Relaxed structures: TaNbInC

In TaNbInC, every C atom was replaced by B, Si or Ge. Each began in the structure of TaNbInC, and the atoms and the lattice relaxed within its symmetry.

TaNbInC (P-3m1), relaxed in PBEsol:
{"group": "P-3m1", "cell": {"a": 3.148, "c": 14.339}, "sites": [["C", "1a", 0, 0, 0], ["C", "1b", 0, 0, 0.5], ["In", "2d", "1/3", "2/3", 0.7499], ["Nb", "2d", "1/3", "2/3", 0.4171], ["Ta", "2d", "1/3", "2/3", 0.0828]]}

TaNbInB (P-3m1), relaxed in r2SCAN:
{"group": "P-3m1", "cell": {"a": 3.22, "c": 14.574}, "sites": [["B", "1a", 0, 0, 0], ["B", "1b", 0, 0, 0.5], ["In", "2d", "1/3", "2/3", 0.7504], ["Nb", "2d", "1/3", "2/3", 0.4145], ["Ta", "2d", "1/3", "2/3", 0.0844]]}

TaNbInSi (P-3m1), relaxed in r2SCAN:
{"group": "P-3m1", "cell": {"a": 3.558, "c": 13.987}, "sites": [["In", "2d", "1/3", "2/3", 0.7501], ["Nb", "2d", "1/3", "2/3", 0.4015], ["Si", "1a", 0, 0, 0], ["Si", "1b", 0, 0, 0.5], ["Ta", "2d", "1/3", "2/3", 0.0973]]}

TaNbInGe (P-3m1), relaxed in HSE06 (doubtful: it relaxed to a cell whose proportions differ from the given one's by over 8%):
{"group": "P-3m1", "cell": {"a": 3.469, "c": 14.901}, "sites": [["Ge", "1a", 0, 0, 0], ["Ge", "1b", 0, 0, 0.5], ["In", "2d", "1/3", "2/3", 0.7492], ["Nb", "2d", "1/3", "2/3", 0.3971], ["Ta", "2d", "1/3", "2/3", 0.1032]]}

TaNbInB (P-3m1), held on the lattice of TaNbInC, relaxed in PBEsol:
{"group": "P-3m1", "cell": {"a": 3.148, "c": 14.338}, "sites": [["B", "1a", 0, 0, 0], ["B", "1b", 0, 0, 0.5], ["In", "2d", "1/3", "2/3", 0.75], ["Nb", "2d", "1/3", "2/3", 0.4134], ["Ta", "2d", "1/3", "2/3", 0.086]]}

TaNbInB (P-3m1), held on the lattice of TaNbInC, relaxed in r2SCAN:
{"group": "P-3m1", "cell": {"a": 3.166, "c": 14.447}, "sites": [["B", "1a", 0, 0, 0], ["B", "1b", 0, 0, 0.5], ["In", "2d", "1/3", "2/3", 0.7503], ["Nb", "2d", "1/3", "2/3", 0.4136], ["Ta", "2d", "1/3", "2/3", 0.0854]]}
